Relaxed structures: P-4m2 AlInAs2(100) [zincblende (110)] on Ibam Ba2ZnAs2(010)

6 cells of AlInAs2(100) on 3 of Ba2ZnAs2(010), with [011] along [100]; the film is strained by −3.4% and −4.6% in the plane and +3.2% along its normal. The learned potential PET-MAD placed the film on the substrate, for up to three pairs of terminations. DFT then relaxed up to 6 Å on each side of the interface, with the rest of the substrate held and the rest of the film rigid, and the same atoms of each slab alone.

The interface (36 Al, 120 As, 48 Ba, 36 In and 24 Zn atoms), relaxed in r2SCAN+rVV10:
264
Lattice="0 6.8807 0 -19.6289 0 0 0 0 64" pbc="T T F"
Ba -16.357 1.462 6.79
Ba -9.814 1.462 6.79
Ba -3.271 1.462 6.79
Ba -13.088 5.43 6.788
Ba -6.545 5.43 6.788
Ba -0.002 5.43 6.788
As -13.086 2.061 7.239
As -6.543 2.061 7.239
As 0 2.061 7.239
As -16.361 4.833 7.239
As -9.819 4.833 7.239
As -3.276 4.833 7.239
Zn -17.99 3.448 8.685
Zn -14.721 3.45 8.686
Zn -11.447 3.448 8.685
Zn -8.178 3.45 8.686
Zn -4.904 3.448 8.685
Zn -1.635 3.45 8.686
As -16.357 2.05 10.07
As -9.814 2.05 10.07
As -3.271 2.05 10.07
As -13.086 4.838 10.072
As -6.543 4.838 10.072
As 0 4.838 10.072
Ba -13.086 1.338 10.527
Ba -6.543 1.338 10.527
Ba 0 1.338 10.527
Ba -16.358 5.554 10.529
Ba -9.816 5.554 10.529
Ba -3.273 5.554 10.529
Ba -16.357 2.097 13.474
Ba -9.814 2.097 13.474
Ba -3.272 2.097 13.474
Ba -13.086 4.784 13.474
Ba -6.543 4.784 13.474
Ba 0 4.784 13.474
As -13.086 1.385 13.897
As -6.543 1.385 13.897
As 0 1.385 13.897
As -16.357 5.495 13.897
As -9.814 5.495 13.897
As -3.272 5.495 13.897
Zn -17.993 0 15.342
Zn -14.722 0 15.342
Zn -11.45 0 15.342
Zn -8.179 0 15.342
Zn -4.907 0 15.342
Zn -1.636 0 15.342
As -16.357 1.385 16.788
As -9.814 1.385 16.788
As -3.272 1.385 16.788
As -13.086 5.495 16.788
As -6.543 5.495 16.788
As 0 5.495 16.788
Ba -13.086 2.097 17.211
Ba -6.543 2.097 17.211
Ba 0 2.097 17.211
Ba -16.357 4.784 17.211
Ba -9.814 4.784 17.211
Ba -3.272 4.784 17.211
Ba -16.357 1.343 20.192
Ba -9.814 1.343 20.192
Ba -3.272 1.343 20.192
Ba -13.086 5.537 20.192
Ba -6.543 5.537 20.192
Ba 0 5.537 20.192
As -13.086 2.055 20.615
As -6.543 2.055 20.615
As 0 2.055 20.615
As -16.357 4.826 20.615
As -9.814 4.826 20.615
As -3.272 4.826 20.615
Zn -17.993 3.44 22.061
Zn -14.722 3.44 22.061
Zn -11.45 3.44 22.061
Zn -8.179 3.44 22.061
Zn -4.907 3.44 22.061
Zn -1.636 3.44 22.061
As -16.357 2.055 23.506
As -9.814 2.055 23.506
As -3.272 2.055 23.506
As -13.086 4.826 23.506
As -6.543 4.826 23.506
As 0 4.826 23.506
Ba -13.086 1.343 23.929
Ba -6.543 1.343 23.929
Ba 0 1.343 23.929
Ba -16.357 5.537 23.929
Ba -9.814 5.537 23.929
Ba -3.272 5.537 23.929
Ba -9.875 2.196 26.826
Ba -6.561 4.62 26.817
Ba -16.397 2.175 26.918
Ba -13.167 4.883 26.888
Ba -3.248 1.931 26.957
Ba -19.603 4.819 27.011
As -9.961 5.495 27.189
As -6.471 1.271 27.261
As -13.148 1.544 27.258
As -3.237 5.333 27.428
As -16.362 5.661 27.401
As -0.075 1.319 27.451
Zn -8.275 6.814 28.492
Zn -11.489 0.111 28.626
Zn -5.008 6.682 28.738
Zn -14.699 0.194 28.814
Zn -17.993 0.115 28.915
Zn -1.738 6.683 29.033
As -9.851 1.409 29.942
As -6.765 5.296 29.923
As -16.277 1.689 30.178
As -13.051 5.764 30.23
As -19.493 5.536 30.39
As -3.372 1.06 30.481
Ba -12.951 2.25 30.595
Ba -9.846 4.923 30.596
Ba -6.79 1.688 30.681
Ba -0.253 2.169 30.686
Ba -3.774 4.497 30.663
Ba -16.318 4.909 30.688
In -16.19 1.785 33.065
In -12.863 6.321 33.099
In -3.034 0.05 33.191
In -19.307 4.851 33.206
As -11.928 3.951 33.292
As -5.609 6.438 33.29
As -8.727 1.838 33.36
As -2.207 4.392 33.352
As -15.389 6.282 33.411
As -18.647 2.268 33.478
In -6.318 1.81 34.228
In -9.551 4.092 34.162
As -11.937 0.872 35.287
As -15.176 3.209 35.278
As -1.994 1.156 35.375
As -18.346 5.84 35.447
Al -9.535 1.004 35.524
Al -12.765 3.161 35.47
Al -2.707 3.458 35.532
Al -19.186 1.231 35.579
Al -15.934 5.514 35.596
Al -6.062 5.673 35.556
As -5.136 3.466 35.687
As -8.485 5.722 35.728
As -8.748 1.987 37.649
In -15.922 2.184 37.571
As -12.052 4.222 37.605
In -19.203 4.584 37.576
In -12.676 6.74 37.599
In -2.824 6.867 37.565
As -18.502 2.109 37.732
In -6.177 2.188 37.715
As -2.132 4.383 37.706
As -15.245 6.572 37.687
As -5.391 6.631 37.7
In -9.501 4.435 37.758
Al -19.235 1.031 39.798
Al -9.421 1.031 39.798
As -11.833 1.075 39.797
As -2.018 1.075 39.797
Al -12.692 3.324 39.798
Al -2.878 3.324 39.798
As -15.104 3.369 39.797
As -5.29 3.369 39.797
Al -15.964 5.618 39.798
Al -6.149 5.618 39.798
As -18.376 5.663 39.797
As -8.561 5.663 39.797
As -18.53 2.021 41.934
As -8.716 2.021 41.934
In -15.969 2.187 41.934
In -6.155 2.187 41.934
As -11.988 4.315 41.934
As -2.173 4.315 41.934
In -19.241 4.481 41.934
In -9.426 4.481 41.934
As -15.259 6.608 41.934
As -5.445 6.608 41.934
In -12.698 6.774 41.934
In -2.884 6.774 41.934
Al -19.235 1.031 44.071
Al -9.421 1.031 44.071
As -11.833 1.075 44.07
As -2.018 1.075 44.07
Al -12.692 3.324 44.071
Al -2.878 3.324 44.071
As -15.104 3.369 44.07
As -5.29 3.369 44.07
Al -15.964 5.618 44.071
Al -6.149 5.618 44.071
As -18.376 5.663 44.07
As -8.561 5.663 44.07
As -18.53 2.021 46.207
As -8.716 2.021 46.207
In -15.969 2.187 46.207
In -6.155 2.187 46.207
As -11.988 4.315 46.207
As -2.173 4.315 46.207
In -19.241 4.481 46.207
In -9.426 4.481 46.207
As -15.259 6.608 46.207
As -5.445 6.608 46.207
In -12.698 6.774 46.207
In -2.884 6.774 46.207
Al -19.235 1.031 48.344
Al -9.421 1.031 48.344
As -11.833 1.075 48.343
As -2.018 1.075 48.343
Al -12.692 3.324 48.344
Al -2.878 3.324 48.344
As -15.104 3.369 48.343
As -5.29 3.369 48.343
Al -15.964 5.618 48.344
Al -6.149 5.618 48.344
As -18.376 5.663 48.343
As -8.561 5.663 48.343
As -18.53 2.021 50.48
As -8.716 2.021 50.48
In -15.969 2.187 50.48
In -6.155 2.187 50.48
As -11.988 4.315 50.48
As -2.173 4.315 50.48
In -19.241 4.481 50.48
In -9.426 4.481 50.48
As -15.259 6.608 50.48
As -5.445 6.608 50.48
In -12.698 6.774 50.48
In -2.884 6.774 50.48
Al -19.251 1.014 52.576
Al -9.437 1.014 52.576
Al -12.708 3.307 52.576
Al -2.894 3.307 52.576
Al -15.98 5.601 52.576
Al -6.165 5.601 52.576
As -11.854 1.05 52.653
As -2.04 1.05 52.653
As -15.126 3.344 52.653
As -5.312 3.344 52.653
As -18.398 5.637 52.653
As -8.583 5.637 52.653
As -18.514 2.033 54.672
As -8.7 2.033 54.672
As -11.971 4.327 54.672
As -2.157 4.327 54.672
As -15.243 6.62 54.672
As -5.428 6.62 54.672
In -15.94 2.217 54.902
In -6.125 2.217 54.902
In -19.211 4.511 54.902
In -9.397 4.511 54.902
In -12.668 6.804 54.902
In -2.854 6.804 54.902
Al -19.478 0.691 56.432
Al -9.664 0.691 56.432
Al -12.935 2.985 56.432
Al -3.121 2.985 56.432
Al -16.207 5.279 56.432
Al -6.392 5.279 56.432
As -11.926 0.945 57.231
As -2.111 0.945 57.231
As -15.197 3.239 57.231
As -5.383 3.239 57.231
As -18.469 5.532 57.231
As -8.655 5.532 57.231

The strained slab of P-4m2 AlInAs2(100) [zincblende (110)] alone (36 Al, 72 As and 36 In atoms), relaxed in r2SCAN+rVV10:
144
Lattice="0 6.8807 0 -19.6289 0 0 0 0 38.4" pbc="T T F"
As -18.667 1.812 7.168
As -8.853 1.812 7.168
As -12.125 4.105 7.168
As -2.31 4.106 7.168
As -15.396 6.399 7.168
As -5.582 6.399 7.168
In -16.206 1.841 7.813
In -6.393 1.841 7.813
In -19.478 4.135 7.812
In -9.664 4.135 7.813
In -12.935 6.428 7.813
In -3.121 6.428 7.813
Al -19.222 1.047 9.442
Al -9.408 1.047 9.442
Al -12.679 3.341 9.442
Al -2.865 3.341 9.442
Al -15.95 5.634 9.442
Al -6.136 5.634 9.442
As -11.829 1.078 9.541
As -2.015 1.078 9.541
As -15.1 3.372 9.541
As -5.286 3.372 9.541
As -18.372 5.665 9.541
As -8.558 5.666 9.541
As -18.542 1.993 11.633
As -8.727 1.993 11.634
As -11.999 4.287 11.634
As -2.184 4.287 11.634
As -15.27 6.58 11.633
As -5.456 6.58 11.633
In -15.974 2.174 11.679
In -6.16 2.174 11.679
In -19.246 4.468 11.679
In -9.432 4.468 11.679
In -12.703 6.761 11.679
In -2.889 6.761 11.679
Al -19.231 1.035 13.791
Al -9.417 1.035 13.791
As -11.829 1.08 13.791
As -2.014 1.08 13.791
Al -12.688 3.329 13.791
Al -2.874 3.329 13.791
As -15.1 3.374 13.791
As -5.286 3.374 13.791
Al -15.96 5.622 13.791
Al -6.145 5.622 13.791
As -18.372 5.667 13.791
As -8.557 5.667 13.791
As -18.526 2.026 15.928
As -8.712 2.026 15.928
In -15.965 2.192 15.928
In -6.151 2.192 15.928
As -11.983 4.319 15.928
As -2.169 4.319 15.928
In -19.237 4.485 15.928
In -9.422 4.485 15.928
As -15.255 6.613 15.928
As -5.44 6.613 15.928
In -12.694 6.779 15.928
In -2.879 6.779 15.928
Al -19.231 1.035 18.065
Al -9.417 1.035 18.065
As -11.829 1.08 18.064
As -2.014 1.08 18.064
Al -12.688 3.329 18.065
Al -2.874 3.329 18.065
As -15.1 3.374 18.064
As -5.286 3.374 18.064
Al -15.96 5.622 18.065
Al -6.145 5.622 18.065
As -18.372 5.667 18.064
As -8.557 5.667 18.064
As -18.526 2.026 20.201
As -8.712 2.026 20.201
In -15.965 2.192 20.201
In -6.151 2.192 20.201
As -11.983 4.319 20.201
As -2.169 4.319 20.201
In -19.237 4.485 20.201
In -9.422 4.485 20.201
As -15.255 6.613 20.201
As -5.44 6.613 20.201
In -12.694 6.779 20.201
In -2.879 6.779 20.201
Al -19.231 1.035 22.338
Al -9.417 1.035 22.338
As -11.829 1.08 22.337
As -2.014 1.08 22.337
Al -12.688 3.329 22.338
Al -2.874 3.329 22.338
As -15.1 3.374 22.337
As -5.286 3.374 22.337
Al -15.96 5.622 22.338
Al -6.145 5.622 22.338
As -18.372 5.667 22.337
As -8.557 5.667 22.337
As -18.526 2.026 24.474
As -8.712 2.026 24.474
In -15.965 2.192 24.474
In -6.151 2.192 24.474
As -11.983 4.319 24.474
As -2.169 4.319 24.474
In -19.237 4.485 24.474
In -9.422 4.485 24.474
As -15.255 6.613 24.474
As -5.44 6.613 24.474
In -12.694 6.779 24.474
In -2.879 6.779 24.474
Al -19.247 1.018 26.57
Al -9.433 1.018 26.57
As -11.85 1.055 26.646
As -2.036 1.055 26.646
As -15.122 3.349 26.646
Al -12.704 3.312 26.57
As -5.307 3.349 26.646
Al -2.89 3.312 26.57
As -18.393 5.642 26.646
Al -15.976 5.606 26.57
As -8.579 5.642 26.646
Al -6.161 5.606 26.57
As -18.51 2.038 28.666
As -8.695 2.038 28.666
As -11.967 4.332 28.666
As -2.152 4.332 28.666
As -15.238 6.625 28.666
As -5.424 6.625 28.666
In -15.935 2.222 28.896
In -6.121 2.222 28.896
In -19.207 4.516 28.896
In -9.392 4.516 28.896
In -12.664 6.809 28.896
In -2.849 6.809 28.896
Al -19.474 0.696 30.426
Al -9.659 0.696 30.426
Al -12.931 2.99 30.426
Al -3.117 2.99 30.426
Al -16.203 5.283 30.426
Al -6.388 5.283 30.426
As -11.922 0.95 31.224
As -2.107 0.95 31.224
As -15.193 3.244 31.224
As -5.379 3.244 31.224
As -18.465 5.537 31.224
As -8.65 5.537 31.224

The interface (36 Al, 120 As, 48 Ba, 36 In and 24 Zn atoms), relaxed in r2SCAN+rVV10:
264
Lattice="0 6.8807 0 -19.6289 0 0 0 0 64" pbc="T T F"
Ba -16.357 1.462 6.732
Ba -9.814 1.462 6.732
Ba -3.271 1.462 6.732
Ba -13.088 5.43 6.73
Ba -6.545 5.43 6.73
Ba -0.002 5.43 6.73
As -13.086 2.061 7.181
As -6.543 2.061 7.181
As 0 2.061 7.181
As -16.361 4.833 7.18
As -9.819 4.833 7.18
As -3.276 4.833 7.18
Zn -17.99 3.448 8.626
Zn -14.721 3.45 8.627
Zn -11.447 3.448 8.626
Zn -8.178 3.45 8.627
Zn -4.904 3.448 8.626
Zn -1.635 3.45 8.627
As -16.357 2.05 10.012
As -9.814 2.05 10.012
As -3.271 2.05 10.012
As -13.086 4.838 10.013
As -6.543 4.838 10.013
As 0 4.838 10.013
Ba -13.086 1.338 10.469
Ba -6.543 1.338 10.469
Ba 0 1.338 10.469
Ba -16.358 5.554 10.471
Ba -9.816 5.554 10.471
Ba -3.273 5.554 10.471
Ba -16.357 2.097 13.415
Ba -9.814 2.097 13.415
Ba -3.272 2.097 13.415
Ba -13.086 4.784 13.415
Ba -6.543 4.784 13.415
Ba 0 4.784 13.415
As -13.086 1.385 13.838
As -6.543 1.385 13.838
As 0 1.385 13.838
As -16.357 5.495 13.838
As -9.814 5.495 13.838
As -3.272 5.495 13.838
Zn -17.993 0 15.284
Zn -14.722 0 15.284
Zn -11.45 0 15.284
Zn -8.179 0 15.284
Zn -4.907 0 15.284
Zn -1.636 0 15.284
As -16.357 1.385 16.729
As -9.814 1.385 16.729
As -3.272 1.385 16.729
As -13.086 5.495 16.729
As -6.543 5.495 16.729
As 0 5.495 16.729
Ba -13.086 2.097 17.152
Ba -6.543 2.097 17.152
Ba 0 2.097 17.152
Ba -16.357 4.784 17.152
Ba -9.814 4.784 17.152
Ba -3.272 4.784 17.152
Ba -16.357 1.343 20.133
Ba -9.814 1.343 20.133
Ba -3.272 1.343 20.133
Ba -13.086 5.537 20.133
Ba -6.543 5.537 20.133
Ba 0 5.537 20.133
As -13.086 2.055 20.556
As -6.543 2.055 20.556
As 0 2.055 20.556
As -16.357 4.826 20.556
As -9.814 4.826 20.556
As -3.272 4.826 20.556
Zn -17.993 3.44 22.002
Zn -14.722 3.44 22.002
Zn -11.45 3.44 22.002
Zn -8.179 3.44 22.002
Zn -4.907 3.44 22.002
Zn -1.636 3.44 22.002
As -16.357 2.055 23.448
As -9.814 2.055 23.448
As -3.272 2.055 23.448
As -13.086 4.826 23.448
As -6.543 4.826 23.448
As 0 4.826 23.448
Ba -13.086 1.343 23.871
Ba -6.543 1.343 23.871
Ba 0 1.343 23.871
Ba -16.357 5.537 23.871
Ba -9.814 5.537 23.871
Ba -3.272 5.537 23.871
Ba -3.308 2.061 26.809
Ba -9.818 2.185 26.826
Ba -0.084 4.592 26.783
Ba -6.572 4.737 26.794
Ba -13.054 4.885 26.938
Ba -16.3 2.031 27.02
As -6.518 1.379 27.154
As -3.272 5.407 27.164
As -19.569 1.3 27.253
As -9.861 5.531 27.256
As -13.11 1.393 27.404
As -16.227 5.52 27.493
Zn -8.16 0.031 28.576
Zn -18.161 6.638 28.595
Zn -4.92 6.828 28.594
Zn -1.686 6.775 28.592
Zn -11.314 0.088 28.769
Zn -14.648 0.048 29.081
As -3.315 1.287 30.008
As -9.677 1.551 29.986
As -0.076 5.365 30.037
As -6.548 5.473 29.97
Ba -6.499 2.024 30.485
Ba -3.327 4.764 30.503
As -12.835 5.684 30.495
As -16.159 1.423 30.622
Ba -0.216 1.864 30.624
Ba -12.852 2.216 30.648
Ba -16.57 4.759 30.721
Ba -9.598 5.11 30.84
Al -15.963 0.942 33.135
Al -12.721 5.54 33.135
As -8.441 0.852 33.215
As -11.565 3.359 33.33
As -1.819 3.421 33.347
As -5.138 5.476 33.317
As -18.393 1.033 33.374
As -15.097 5.551 33.411
Al -9.393 2.881 34.126
Al -6.242 0.564 34.159
Al -19.207 3.117 34.202
Al -2.896 5.388 34.223
As -11.855 6.586 35.447
As -15.092 1.982 35.451
In -12.508 2.22 35.56
In -2.647 2.246 35.581
In -5.88 4.455 35.647
In -9.287 6.754 35.596
In -18.919 0.016 35.693
In -15.599 4.502 35.687
As -5.203 1.981 35.797
As -8.449 4.308 35.812
As -18.198 4.439 35.895
As -1.863 6.706 35.902
Al -15.67 1.115 37.736
Al -12.427 5.688 37.746
As -8.383 1.044 37.788
As -11.653 3.381 37.775
As -1.825 3.382 37.805
As -14.845 5.719 37.849
As -5.087 5.655 37.827
Al -5.965 1.02 37.914
As -18.098 1.144 37.871
Al -9.239 3.304 37.908
Al -19.032 3.363 37.901
Al -2.679 5.633 37.922
As -15.027 2.049 39.98
As -5.213 2.049 39.98
In -12.466 2.215 39.981
In -2.651 2.215 39.981
As -18.299 4.342 39.98
As -8.484 4.342 39.98
In -15.737 4.508 39.981
In -5.923 4.508 39.981
As -11.756 6.636 39.98
As -1.941 6.636 39.98
In -19.009 6.802 39.981
In -9.194 6.802 39.981
As -18.144 1.103 42.117
Al -15.732 1.058 42.118
As -8.329 1.103 42.117
Al -5.917 1.058 42.118
Al -19.003 3.352 42.118
As -11.601 3.397 42.117
Al -9.189 3.352 42.118
As -1.786 3.397 42.117
Al -12.46 5.645 42.118
Al -2.646 5.645 42.118
As -14.872 5.69 42.117
As -5.058 5.69 42.117
As -15.027 2.049 44.254
As -5.213 2.049 44.254
In -12.466 2.215 44.254
In -2.651 2.215 44.254
As -18.299 4.342 44.254
As -8.484 4.342 44.254
In -15.737 4.508 44.254
In -5.923 4.508 44.254
As -11.756 6.636 44.254
As -1.941 6.636 44.254
In -19.009 6.802 44.254
In -9.194 6.802 44.254
As -18.144 1.103 46.39
Al -15.732 1.058 46.391
As -8.329 1.103 46.39
Al -5.917 1.058 46.391
Al -19.003 3.352 46.391
As -11.601 3.397 46.39
Al -9.189 3.352 46.391
As -1.786 3.397 46.39
Al -12.46 5.645 46.391
Al -2.646 5.645 46.391
As -14.872 5.69 46.39
As -5.058 5.69 46.39
As -15.027 2.049 48.527
As -5.213 2.049 48.527
In -12.466 2.215 48.527
In -2.651 2.215 48.527
As -18.299 4.342 48.527
As -8.484 4.342 48.527
In -15.737 4.508 48.527
In -5.923 4.508 48.527
As -11.756 6.636 48.527
As -1.941 6.636 48.527
In -19.009 6.802 48.527
In -9.194 6.802 48.527
As -18.144 1.103 50.663
Al -15.732 1.058 50.664
As -8.329 1.103 50.663
Al -5.917 1.058 50.664
Al -19.003 3.352 50.664
As -11.601 3.397 50.663
Al -9.189 3.352 50.664
As -1.786 3.397 50.663
Al -12.46 5.645 50.664
Al -2.646 5.645 50.664
As -14.872 5.69 50.663
As -5.058 5.69 50.663
As -15.041 2.02 52.816
As -5.227 2.02 52.816
In -12.475 2.197 52.769
In -2.66 2.197 52.769
As -18.313 4.314 52.816
As -8.499 4.314 52.816
In -15.746 4.491 52.769
In -5.932 4.491 52.769
As -11.77 6.607 52.816
As -1.956 6.607 52.816
In -19.018 6.784 52.769
In -9.203 6.784 52.769
As -18.141 1.095 54.908
As -8.326 1.095 54.908
As -11.598 3.389 54.908
As -1.783 3.389 54.908
As -14.869 5.683 54.908
As -5.055 5.683 54.908
Al -15.724 1.056 55.007
Al -5.909 1.056 55.007
Al -18.995 3.35 55.007
Al -9.181 3.35 55.007
Al -12.452 5.643 55.007
Al -2.638 5.643 55.007
In -12.724 1.848 56.61
In -2.91 1.848 56.61
In -15.996 4.142 56.61
In -6.181 4.142 56.61
In -19.267 6.435 56.61
In -9.453 6.435 56.61
As -15.176 1.829 57.279
As -5.362 1.829 57.279
As -18.448 4.123 57.279
As -8.633 4.123 57.279
As -11.905 6.416 57.279
As -2.09 6.416 57.279

The strained slab of P-4m2 AlInAs2(100) [zincblende (110)] alone (36 Al, 72 As and 36 In atoms), relaxed in r2SCAN+rVV10:
144
Lattice="0 6.8807 0 -19.6289 0 0 0 0 38.4" pbc="T T F"
As -18.232 0.97 7.164
As -8.418 0.971 7.165
As -11.69 3.263 7.164
As -1.874 3.264 7.165
As -14.96 5.557 7.164
As -5.146 5.558 7.165
Al -15.966 0.718 7.967
Al -6.152 0.719 7.968
Al -19.238 3.012 7.967
Al -9.424 3.013 7.967
Al -12.694 5.306 7.967
Al -2.881 5.306 7.967
In -12.432 2.247 9.495
In -2.617 2.247 9.495
In -15.703 4.541 9.495
In -5.889 4.541 9.496
In -18.974 6.834 9.495
In -9.16 6.835 9.495
As -15.002 2.064 9.727
As -5.188 2.065 9.727
As -18.274 4.358 9.727
As -8.46 4.359 9.727
As -11.731 6.652 9.727
As -1.916 6.652 9.727
As -18.162 1.073 11.743
As -8.348 1.073 11.743
As -11.619 3.366 11.743
As -1.804 3.366 11.743
As -14.89 5.66 11.743
As -5.076 5.66 11.743
Al -15.741 1.041 11.828
Al -5.926 1.041 11.828
Al -19.012 3.335 11.828
Al -9.198 3.335 11.828
Al -12.469 5.628 11.828
Al -2.655 5.628 11.828
As -15.021 2.045 13.926
As -5.206 2.045 13.926
In -12.46 2.211 13.926
In -2.645 2.211 13.926
As -18.292 4.339 13.926
As -8.478 4.339 13.926
In -15.731 4.505 13.926
In -5.917 4.505 13.926
As -11.749 6.633 13.926
As -1.935 6.633 13.926
In -19.003 6.798 13.926
In -9.188 6.798 13.926
As -18.137 1.1 16.063
Al -15.726 1.055 16.063
As -8.323 1.1 16.063
Al -5.911 1.055 16.063
Al -18.997 3.349 16.063
Al -9.182 3.349 16.063
As -11.595 3.393 16.063
As -1.78 3.393 16.063
Al -12.454 5.642 16.063
Al -2.64 5.642 16.063
As -14.866 5.687 16.063
As -5.052 5.687 16.063
As -15.021 2.045 18.199
As -5.206 2.045 18.199
In -12.46 2.211 18.2
In -2.645 2.211 18.2
As -18.292 4.339 18.199
As -8.478 4.339 18.199
In -15.731 4.505 18.2
In -5.917 4.505 18.2
As -11.749 6.633 18.199
As -1.935 6.633 18.199
In -19.003 6.798 18.2
In -9.188 6.798 18.2
As -18.137 1.1 20.336
Al -15.726 1.055 20.337
As -8.323 1.1 20.336
Al -5.911 1.055 20.337
Al -18.997 3.349 20.337
Al -9.182 3.349 20.337
As -11.595 3.393 20.336
As -1.78 3.393 20.336
Al -12.454 5.642 20.337
Al -2.64 5.642 20.337
As -14.866 5.687 20.336
As -5.052 5.687 20.336
As -15.021 2.045 22.473
As -5.206 2.045 22.473
In -12.46 2.211 22.473
In -2.645 2.211 22.473
As -18.292 4.339 22.473
As -8.478 4.339 22.473
In -15.731 4.505 22.473
In -5.917 4.505 22.473
As -11.749 6.633 22.473
As -1.935 6.633 22.473
In -19.003 6.798 22.473
In -9.188 6.798 22.473
As -18.137 1.1 24.609
Al -15.726 1.055 24.61
As -8.323 1.1 24.609
Al -5.911 1.055 24.61
Al -18.997 3.349 24.61
Al -9.182 3.349 24.61
As -11.595 3.393 24.609
As -1.78 3.393 24.609
Al -12.454 5.642 24.61
Al -2.64 5.642 24.61
As -14.866 5.687 24.609
As -5.052 5.687 24.609
In -12.469 2.194 26.715
In -2.654 2.194 26.715
In -15.74 4.487 26.715
In -5.926 4.487 26.715
In -19.012 6.781 26.715
In -9.197 6.781 26.715
As -15.035 2.017 26.761
As -5.221 2.017 26.761
As -18.307 4.31 26.761
As -8.492 4.31 26.761
As -11.764 6.604 26.761
As -1.949 6.604 26.761
As -18.134 1.092 28.854
As -8.32 1.092 28.854
As -11.591 3.386 28.854
As -1.777 3.386 28.854
As -14.863 5.679 28.854
As -5.049 5.679 28.854
Al -15.718 1.053 28.953
Al -5.903 1.053 28.953
Al -18.989 3.346 28.953
Al -9.175 3.346 28.953
Al -12.446 5.64 28.953
Al -2.632 5.64 28.953
In -12.718 1.845 30.556
In -2.904 1.845 30.556
In -15.989 4.139 30.556
In -6.175 4.139 30.556
In -19.261 6.432 30.556
In -9.446 6.432 30.556
As -15.17 1.826 31.225
As -5.356 1.826 31.225
As -18.442 4.12 31.225
As -8.627 4.12 31.225
As -11.899 6.413 31.225
As -2.084 6.413 31.225
